Relaxed crystal structures

La4Pt2Au (I-42d), relaxed in r2SCAN:
{"group": "I-42d", "cell": {"a": 9.315, "c": 9.059}, "sites": [["La", "16e", 0.0622, 0.3131, 0.9267], ["Au", "4a", 0, 0, 0], ["Pt", "8d", 0.3735, 0.25, 0.125]]}

La4Pt2Au (I-42d), relaxed in PBEsol:
{"group": "I-42d", "cell": {"a": 9.16, "c": 8.927}, "sites": [["La", "16e", 0.0633, 0.3153, 0.9292], ["Au", "4a", 0, 0, 0], ["Pt", "8d", 0.3687, 0.25, 0.125]]}

La3Pt (Pnma), relaxed in r2SCAN:
{"group": "Pnma", "cell": {"a": 7.332, "b": 10.332, "c": 6.803}, "sites": [["La", "8d", 0.1671, 0.0629, 0.3248], ["La", "4c", 0.0257, 0.25, 0.855], ["Pt", "4c", 0.8744, 0.25, 0.4299]]}

La8Pt3Au3 (R32), relaxed in r2SCAN:
{"group": "R32", "cell": {"a": 13.55, "c": 7.695}, "sites": [["La", "6c", 0, 0, 0.2345], ["La", "9d", 0.558, 0, 0], ["La", "9e", 0.4553, 0, 0.5], ["Pt", "9d", 0.8103, 0, 0], ["Au", "9e", 0.1767, 0, 0.5]]}

La7RuPt2 (Cmc21), relaxed in PBEsol:
{"group": "Cmc2_1", "cell": {"a": 10.075, "b": 17.463, "c": 6.464}, "sites": [["La", "4a", 0, 0.3298, 0.03], ["La", "4a", 0, 0.1261, 0.2613], ["La", "8b", 0.1827, 0.9325, 0.2658], ["La", "4a", 0, 0.5336, 0.0498], ["La", "8b", 0.8093, 0.7332, 0.06], ["Ru", "4a", 0, 0.8141, 0.2928], ["Pt", "8b", 0.2166, 0.5918, 0.3029]]}

La3ThPt3 (R-3c), relaxed in r2SCAN:
{"group": "R-3c", "cell": {"a": 13.272, "c": 7.591}, "sites": [["La", "18e", 0.4494, 0, 0.25], ["Th", "6b", 0, 0, 0], ["Pt", "18e", 0.1741, 0, 0.25]]}

La7RePt2 (Cmc21), relaxed in PBEsol:
{"group": "Cmc2_1", "cell": {"a": 10.033, "b": 17.735, "c": 6.424}, "sites": [["La", "4a", 0, 0.3309, 0.03], ["La", "4a", 0, 0.1274, 0.2631], ["La", "8b", 0.1828, 0.9318, 0.2688], ["La", "4a", 0, 0.5336, 0.0478], ["La", "8b", 0.8068, 0.7304, 0.0612], ["Re", "4a", 0, 0.812, 0.3113], ["Pt", "8b", 0.2161, 0.5892, 0.3053]]}

La4Pt2Au (Fdd2), relaxed in r2SCAN:
{"group": "Fdd2", "cell": {"a": 12.708, "b": 13.876, "c": 8.962}, "sites": [["La", "16b", 0.2062, 0.1215, 0.9227], ["La", "16b", 0.1324, 0.8291, 0.0665], ["Au", "8a", 0, 0, -0.0095], ["Pt", "16b", 0.3124, 0.9587, 0.1233]]}

La4Pt2Au (C2/c), relaxed in r2SCAN:
{"group": "C2/c", "cell": {"a": 9.383, "b": 13.363, "c": 7.737, "beta": 124.31}, "sites": [["La", "4a", 0, 0, 0], ["La", "4e", 0, 0.5489, 0.25], ["La", "8f", 0.6673, 0.7753, 0.2072], ["Au", "4e", 0, 0.8153, 0.25], ["Pt", "8f", 0.2753, 0.9071, 0.9345]]}

La4Pt2Au (C2/c), relaxed in r2SCAN:
{"group": "C2/c", "cell": {"a": 9.55, "b": 7.527, "c": 11.193, "beta": 93.9}, "sites": [["La", "8f", 0.0396, 0.241, 0.4779], ["La", "8f", 0.2157, 0.6278, 0.2916], ["Pt", "8f", 0.2649, 0.9598, 0.4494], ["Au", "4e", 0, 0.9449, 0.25]]}
